Relaxed structures: Fm-3m Al(111) on I4/mcm Ba3SiO5(112)

11 cells of Al(111) on 1 of Ba3SiO5(112), with [2-31] along [11-1]; the film is strained by +4.5% and −0.9% in the plane and −1.1% along its normal. The learned potential PET-MAD placed the film on the substrate, for up to three pairs of terminations. DFT then relaxed up to 6 Å on each side of the interface, with the rest of the substrate held and the rest of the film rigid, and the same atoms of each slab alone.

The interface (Al66Ba30O50Si10), relaxed in r2SCAN+rVV10:
156
Lattice="7.6082 0 0 0 10.2555 0 0 0 46.08" pbc="T T F"
Ba 6.885 0.659 6.654
Ba 4.019 5.112 6.812
O 4.858 2.615 6.85
Ba 0.96 7.552 7.794
O 6.074 8.958 7.759
O 6.083 6.344 7.908
O 3.689 7.572 7.927
O 1.148 0.052 8.113
O 1.861 5.057 8.069
Si 5.233 2.584 8.429
Si 5.267 7.684 8.36
O 6.857 2.461 8.614
Ba 1.876 2.54 8.696
O 4.534 1.314 9.188
O 4.634 3.926 9.157
O 5.251 7.791 10.004
Ba 3.133 9.604 10.049
Ba 6.911 5.059 10.195
Ba 3.138 5.839 10.266
Ba 6.909 10.253 10.273
O 0.89 7.673 10.436
O 1.75 1.252 11.392
O 1.756 3.869 11.389
Ba 4.349 2.553 11.617
O 7.036 2.576 11.802
O 4.848 0 12.084
Si 1.044 2.564 12.084
O 4.848 5.128 12.084
Si 1.044 7.692 12.084
O 2.656 7.692 12.391
Ba 5.32 7.692 12.601
O 0.318 6.378 12.747
O 0.318 9.005 12.747
O 1.203 2.564 13.717
Ba 2.772 0 13.978
Ba 6.576 0.7 13.978
Ba 6.576 4.428 13.978
Ba 2.772 5.128 13.978
O 4.342 2.564 14.238
O 5.227 6.378 15.209
O 5.227 9.005 15.209
Ba 0.225 7.692 15.355
O 2.888 7.692 15.565
O 0.696 0 15.872
Si 4.5 2.564 15.872
O 0.696 5.128 15.872
Si 4.5 7.692 15.872
O 6.112 2.564 16.179
Ba 1.168 2.564 16.389
O 3.773 1.25 16.535
O 3.773 3.877 16.535
O 4.659 7.692 17.505
Ba 6.228 0 17.766
Ba 6.228 5.128 17.766
Ba 2.424 5.827 17.766
Ba 2.424 9.556 17.766
O 0.19 7.692 18.027
O 1.075 1.25 18.997
O 1.075 3.877 18.997
Ba 3.681 2.564 19.143
O 6.344 2.564 19.353
O 4.173 10.249 19.636
Si 0.345 2.565 19.667
O 4.123 5.154 19.667
Si 0.342 7.701 19.668
O 1.948 7.704 19.994
Ba 4.627 7.723 20.168
O 7.216 9.003 20.338
O 7.233 6.393 20.358
O 0.5 2.585 21.309
Ba 2.046 0.062 21.434
Ba 5.859 4.382 21.438
Ba 2.081 5.15 21.58
Ba 5.859 0.662 21.718
O 3.706 2.533 21.668
O 4.471 8.953 22.715
O 4.441 6.365 22.788
Ba 7.145 7.631 22.968
Si 3.686 2.555 23.308
O 2.172 7.729 23.338
O 0.139 10.178 23.411
O 7.226 5.102 23.544
Si 3.785 7.697 23.455
O 5.272 2.619 23.735
O 2.839 1.279 23.821
O 2.913 3.9 23.814
Ba 0.442 2.743 24.06
Ba 5.061 4.939 24.882
Ba 1.801 9.707 25.014
O 4.192 7.706 25.116
Al 4.328 7.848 26.87
Al 5.001 0.343 28.007
Al 0.228 1.285 28.048
Al 2.941 2.269 28.015
Al 0.81 4.143 28.041
Al 1.599 6.928 28.033
Al 7.074 8.778 28.017
Al 5.711 3.142 28.074
Al 3.612 5.07 28.115
Al 6.348 6.073 28.06
Al 2.393 9.619 28.23
Al 6.662 0.095 30.311
Al 4.581 1.961 30.339
Al 7.351 2.896 30.339
Al 5.28 4.778 30.341
Al 0.431 5.697 30.338
Al 3.224 6.664 30.332
Al 5.971 7.572 30.343
Al 1.821 1.036 30.367
Al 2.496 3.825 30.35
Al 1.125 8.481 30.379
Al 3.941 9.413 30.389
Al 3.438 0.733 32.626
Al 6.204 1.666 32.626
Al 1.363 2.598 32.626
Al 4.13 3.53 32.626
Al 6.896 4.463 32.626
Al 2.055 5.395 32.626
Al 4.821 6.327 32.626
Al 7.588 7.26 32.626
Al 2.746 8.192 32.626
Al 5.513 9.124 32.626
Al 0.671 10.057 32.626
Al 5.052 0.423 34.897
Al 0.21 1.355 34.897
Al 2.977 2.287 34.897
Al 5.743 3.22 34.897
Al 0.902 4.152 34.897
Al 3.668 5.084 34.897
Al 6.435 6.016 34.897
Al 1.593 6.949 34.897
Al 4.36 7.881 34.897
Al 7.127 8.813 34.897
Al 2.285 9.746 34.897
Al 6.687 0.143 37.161
Al 1.845 1.075 37.161
Al 4.612 2.008 37.161
Al 7.378 2.94 37.161
Al 2.537 3.872 37.161
Al 5.303 4.805 37.161
Al 0.462 5.737 37.161
Al 3.229 6.669 37.161
Al 5.995 7.602 37.161
Al 1.154 8.534 37.161
Al 3.92 9.466 37.161
Al 3.471 0.782 39.456
Al 6.237 1.714 39.456
Al 1.396 2.646 39.456
Al 4.162 3.579 39.456
Al 6.929 4.511 39.456
Al 2.087 5.443 39.456
Al 4.854 6.376 39.456
Al 0.012 7.308 39.456
Al 2.779 8.24 39.456
Al 5.546 9.173 39.456
Al 0.704 10.105 39.456

The strained slab of Fm-3m Al(111) alone (Al66), relaxed in r2SCAN+rVV10:
66
Lattice="7.6082 0 0 0 10.2555 0 0 0 25.6" pbc="T T F"
Al 5.026 0.413 7.108
Al 0.184 1.344 7.107
Al 2.951 2.278 7.108
Al 5.717 3.209 7.108
Al 0.877 4.143 7.107
Al 3.641 5.073 7.108
Al 6.406 6.003 7.109
Al 1.567 6.94 7.108
Al 4.333 7.869 7.109
Al 7.097 8.802 7.109
Al 2.26 9.736 7.109
Al 6.654 0.12 9.403
Al 1.814 1.052 9.402
Al 4.579 1.986 9.401
Al 7.346 2.917 9.401
Al 2.505 3.849 9.403
Al 5.271 4.782 9.402
Al 0.429 5.714 9.403
Al 3.197 6.646 9.403
Al 5.963 7.577 9.402
Al 1.121 8.511 9.401
Al 3.888 9.443 9.402
Al 3.442 0.774 11.664
Al 6.208 1.706 11.664
Al 1.367 2.639 11.664
Al 4.133 3.571 11.664
Al 6.9 4.503 11.664
Al 2.058 5.436 11.664
Al 4.825 6.368 11.664
Al 7.591 7.3 11.664
Al 2.75 8.232 11.664
Al 5.516 9.165 11.664
Al 0.675 10.097 11.664
Al 5.055 0.463 13.935
Al 0.214 1.395 13.935
Al 2.98 2.328 13.935
Al 5.747 3.26 13.935
Al 0.905 4.192 13.935
Al 3.672 5.125 13.935
Al 6.439 6.057 13.935
Al 1.597 6.989 13.935
Al 4.364 7.922 13.935
Al 7.13 8.854 13.935
Al 2.289 9.786 13.935
Al 6.69 0.184 16.198
Al 1.849 1.116 16.198
Al 4.615 2.048 16.198
Al 7.382 2.981 16.198
Al 2.54 3.913 16.198
Al 5.307 4.845 16.198
Al 0.466 5.777 16.198
Al 3.232 6.71 16.198
Al 5.999 7.642 16.198
Al 1.157 8.575 16.198
Al 3.924 9.507 16.198
Al 3.474 0.822 18.493
Al 6.241 1.755 18.493
Al 1.399 2.687 18.493
Al 4.166 3.619 18.493
Al 6.933 4.552 18.493
Al 2.091 5.484 18.493
Al 4.858 6.416 18.493
Al 0.016 7.349 18.493
Al 2.783 8.281 18.493
Al 5.549 9.213 18.493
Al 0.708 10.146 18.493
